Relaxed crystal structures

MgCr(CO3)2 (I4/mcm), relaxed in r2SCAN+U+rVV10:
{"group": "I4/mcm", "cell": {"a": 8.594, "c": 5.902}, "sites": [["Mg", "4b", 0, 0.5, 0.25], ["Cr", "4c", 0, 0, 0], ["C", "8h", 0.2163, 0.7163, 0], ["O", "8h", 0.1084, 0.6084, 0], ["O", "16k", 0.1405, 0.1808, 0]]}

MgCr(CO3)2 (P-1), relaxed in r2SCAN+U+rVV10:
{"group": "P-1", "cell": {"a": 5.722, "b": 5.904, "c": 5.582, "alpha": 48.99, "beta": 48.3, "gamma": 47.5}, "sites": [["Mg", "1a", 0, 0, 0], ["Cr", "1h", 0.5, 0.5, 0.5], ["C", "2i", 0.248, 0.2731, 0.2367], ["O", "2i", 0.5303, 0.015, 0.225], ["O", "2i", 0.2314, 0.5485, -0.0323], ["O", "2i", -0.029, 0.2642, 0.5181]]}

MgCr(CO3)2 (C2/m), relaxed in r2SCAN+U+rVV10:
{"group": "C2/m", "cell": {"a": 17.974, "b": 3.066, "c": 8.604, "beta": 108.33}, "sites": [["Cr", "4i", 0.3195, 0, 0.0936], ["Mg", "4i", 0.3316, 0.5, 0.7301], ["C", "4i", 0.4551, 0, 0.9846], ["C", "4i", 0.181, 0, 0.612], ["O", "4i", 0.2943, 0.5, 0.94], ["O", "4i", 0.1547, 0, 0.7414], ["O", "4i", 0.4336, 0, 0.1084], ["O", "4i", 0.4113, 0, 0.8371], ["O", "4i", 0.2563, 0, 0.6447], ["O", "4i", 0.1341, 0, 0.4725]]}

MgCr(CO3)2 (P21/c), relaxed in r2SCAN+U+rVV10:
{"group": "P2_1/c", "cell": {"a": 7.277, "b": 4.633, "c": 5.832, "beta": 102.55}, "sites": [["Cr", "2a", 0, 0, 0], ["Mg", "2b", 0.5, 0, 0], ["C", "4e", 0.2547, 0.0042, 0.5174], ["O", "4e", 0.2536, 0.7254, 0.5092], ["O", "4e", 0.3935, 0.1377, 0.6486], ["O", "4e", 0.1178, 0.144, 0.3915]]}

MgCr(CO3)2 (C2/c), relaxed in r2SCAN+U+rVV10:
{"group": "C2/c", "cell": {"a": 11.381, "b": 8.089, "c": 9.753, "beta": 99.39}, "sites": [["Cr", "4e", 0, 0.1032, 0.25], ["Cr", "4e", 0, 0.7569, 0.25], ["Mg", "8f", 0.1304, 0.9502, 0.0464], ["C", "8f", 0.9741, 0.4274, 0.172], ["C", "8f", 0.2533, 0.1521, 0.3153], ["O", "8f", 0.9718, 0.9325, 0.1142], ["O", "8f", 0.9576, 0.2882, 0.1139], ["O", "8f", 0.9524, 0.5661, 0.1177], ["O", "8f", 0.1704, 0.1178, 0.2089], ["O", "8f", 0.2536, 0.0899, 0.4321], ["O", "8f", 0.3324, 0.2629, 0.2972]]}

MgCr(CO3)2 (P-1), relaxed in r2SCAN+U+rVV10:
{"group": "P-1", "cell": {"a": 9.237, "b": 6.18, "c": 8.544, "alpha": 90.67, "beta": 109.4, "gamma": 77.41}, "sites": [["Cr", "2i", 0.6353, 0.8341, 0.0928], ["Mg", "2i", 0.6476, 0.3284, 0.0982], ["Mg", "2i", 0.6602, 0.0761, 0.7351], ["Cr", "2i", 0.6551, 0.5817, 0.7438], ["C", "2i", 0.9085, 0.7563, 0.9905], ["C", "2i", 0.9153, 0.264, 0.9866], ["C", "2i", 0.3565, 0.9191, 0.6058], ["C", "2i", 0.3609, 0.4189, 0.6056], ["O", "2i", 0.5886, 0.0871, 0.9359], ["O", "2i", 0.5935, 0.6033, 0.9367], ["O", "2i", 0.3082, 0.9382, 0.7326], ["O", "2i", 0.3072, 0.4273, 0.728], ["O", "2i", 0.8686, 0.7614, 0.1147], ["O", "2i", 0.8805, 0.2545, 0.1122], ["O", "2i", 0.818, 0.7665, 0.8383], ["O", "2i", 0.8194, 0.2898, 0.8356], ["O", "2i", 0.5117, 0.8635, 0.6374], ["O", "2i", 0.5155, 0.3808, 0.6432], ["O", "2i", 0.2656, 0.9518, 0.4611], ["O", "2i", 0.2728, 0.4432, 0.4578]]}

MgCr(CO3)2 (P-1), relaxed in r2SCAN+U+rVV10:
{"group": "P-1", "cell": {"a": 5.447, "b": 6.706, "c": 6.927, "alpha": 90.19, "beta": 100.08, "gamma": 102.92}, "sites": [["Mg", "2i", 0.2358, 0.0342, 0.4028], ["Cr", "2i", 0.1716, 0.4116, 0.9601], ["C", "2i", 0.0093, 0.6964, 0.6776], ["C", "2i", 0.3701, 0.7856, 0.1959], ["O", "2i", 0.0221, 0.81, 0.53], ["O", "2i", 0.1376, 0.8109, 0.1586], ["O", "2i", 0.1527, 0.5741, 0.7202], ["O", "2i", 0.1663, 0.2787, 0.2218], ["O", "2i", 0.444, 0.6527, 0.1031], ["O", "2i", 0.4783, 0.0932, 0.6681]]}

MgCr(CO3)2 (C2), relaxed in r2SCAN+U+rVV10:
{"group": "C2", "cell": {"a": 8.207, "b": 4.626, "c": 11.845, "beta": 121.11}, "sites": [["Cr", "4c", 0.7436, 0, 0.1319], ["Mg", "4c", 0.2433, -0.0169, 0.3802], ["C", "2a", 0, 0.0086, 0], ["C", "4c", 0.4847, -0.0151, 0.2585], ["C", "2b", 0, -0.0168, 0.5], ["O", "2a", 0, 0.7269, 0], ["O", "4c", 0.8541, 0.1423, 0.9851], ["O", "4c", 0.4892, 0.264, 0.2567], ["O", "4c", 0.6184, 0.8383, 0.263], ["O", "4c", 0.3415, 0.8573, 0.2549], ["O", "2b", 0, 0.7051, 0.5], ["O", "4c", 0.8644, 0.1214, 0.5005]]}

MgCr(CO3)2 (P2/c), relaxed in r2SCAN+U+rVV10:
{"group": "P2/c", "cell": {"a": 5.712, "b": 4.753, "c": 7.312, "beta": 105.14}, "sites": [["Cr", "2a", 0, 0, 0], ["Mg", "2b", 0.5, 0.5, 0], ["C", "2f", 0.5, -0.0021, 0.25], ["C", "2e", 0, 0.5256, 0.25], ["O", "2f", 0.5, 0.7281, 0.25], ["O", "4g", 0.3632, 0.136, 0.111], ["O", "2e", 0, 0.8021, 0.25], ["O", "4g", 0.8498, 0.3953, 0.1185]]}

MgCr(CO3)2 (C2), relaxed in r2SCAN+U+rVV10:
{"group": "C2", "cell": {"a": 8.18, "b": 4.628, "c": 41.502, "beta": 101.04}, "sites": [["Cr", "4c", 0.6784, 0.0002, 0.0324], ["Cr", "4c", 0.0352, 0.0002, 0.0973], ["Cr", "4c", 0.3921, 0, 0.1621], ["Cr", "4c", 0.7479, -0.0012, 0.2274], ["Mg", "4c", 0.1224, 0.0156, 0.2893], ["Mg", "4c", 0.5154, 0.0151, 0.3493], ["Mg", "4c", 0.9093, 0.015, 0.4096], ["Mg", "4c", 0.3031, 0.015, 0.4699], ["C", "2a", 0, 0.0105, 0], ["C", "4c", 0.3567, 0.99, 0.0649], ["C", "4c", 0.7137, 0.0105, 0.1297], ["C", "4c", 0.0703, 0.9901, 0.1946], ["C", "4c", 0.4253, 0.0138, 0.259], ["C", "4c", 0.8185, 0.0154, 0.3192], ["C", "4c", 0.2124, 0.0147, 0.3795], ["C", "4c", 0.6062, 0.0153, 0.4397], ["C", "2b", 0, 0.0147, 0.5], ["O", "2a", 0, 0.7294, 0], ["O", "4c", 0.1382, 0.1453, 0.0029], ["O", "4c", 0.3568, 0.2711, 0.0649], ["O", "4c", 0.495, 0.8552, 0.0678], ["O", "4c", 0.2185, 0.8553, 0.0619], ["O", "4c", 0.7137, 0.7295, 0.1297], ["O", "4c", 0.8518, 0.1457, 0.1325], ["O", "4c", 0.5754, 0.1454, 0.1269], ["O", "4c", 0.0709, 0.2714, 0.1946], ["O", "4c", 0.2088, 0.8551, 0.1979], ["O", "4c", 0.9317, 0.8566, 0.1912], ["O", "4c", 0.4307, 0.7348, 0.2585], ["O", "4c", 0.5571, 0.1604, 0.2602], ["O", "4c", 0.2834, 0.1413, 0.258], ["O", "4c", 0.8191, 0.2932, 0.3191], ["O", "4c", 0.9546, 0.8765, 0.3192], ["O", "4c", 0.682, 0.8777, 0.3193], ["O", "4c", 0.2125, 0.737, 0.3794], ["O", "4c", 0.349, 0.1528, 0.3795], ["O", "4c", 0.0758, 0.1527, 0.3794], ["O", "4c", 0.6062, 0.293, 0.4397], ["O", "4c", 0.7428, 0.8772, 0.4398], ["O", "4c", 0.4697, 0.8772, 0.4397], ["O", "2b", 0, 0.7369, 0.5], ["O", "4c", 0.1366, 0.1528, 0.5001]]}

MgCr(CO3)2 (P-1), relaxed in HSE06+D3:
{"group": "P-1", "cell": {"a": 5.731, "b": 5.92, "c": 5.589, "alpha": 48.82, "beta": 48.05, "gamma": 47.26}, "sites": [["Mg", "1a", 0, 0, 0], ["Cr", "1h", 0.5, 0.5, 0.5], ["C", "2i", 0.2475, 0.2739, 0.2361], ["O", "2i", 0.5294, 0.0171, 0.2243], ["O", "2i", 0.2317, 0.5474, -0.032], ["O", "2i", -0.0288, 0.2654, 0.5164]]}

MgCr(CO3)2 (C2/m), relaxed in HSE06+D3:
{"group": "C2/m", "cell": {"a": 17.918, "b": 3.07, "c": 8.58, "beta": 108.11}, "sites": [["Cr", "4i", 0.3185, 0, 0.0911], ["Mg", "4i", 0.3318, 0.5, 0.7282], ["C", "4i", 0.455, 0, 0.9839], ["C", "4i", 0.1814, 0, 0.6145], ["O", "4i", 0.2946, 0.5, 0.9394], ["O", "4i", 0.1561, 0, 0.7449], ["O", "4i", 0.4327, 0, 0.1062], ["O", "4i", 0.4121, 0, 0.8365], ["O", "4i", 0.2563, 0, 0.6447], ["O", "4i", 0.1342, 0, 0.4762]]}

MgCr(CO3)2 (P21/c), relaxed in r2SCAN+U+rVV10:
{"group": "P2_1/c", "cell": {"a": 7.708, "b": 4.626, "c": 5.623, "beta": 107.11}, "sites": [["Mg", "2a", 0, 0, 0], ["Cr", "2b", 0.5, 0, 0], ["C", "4e", 0.2427, 0.0144, 0.5119], ["O", "4e", 0.1162, 0.1592, 0.3583], ["O", "4e", 0.2307, 0.7457, 0.5436], ["O", "4e", 0.3895, 0.15, 0.6397]]}
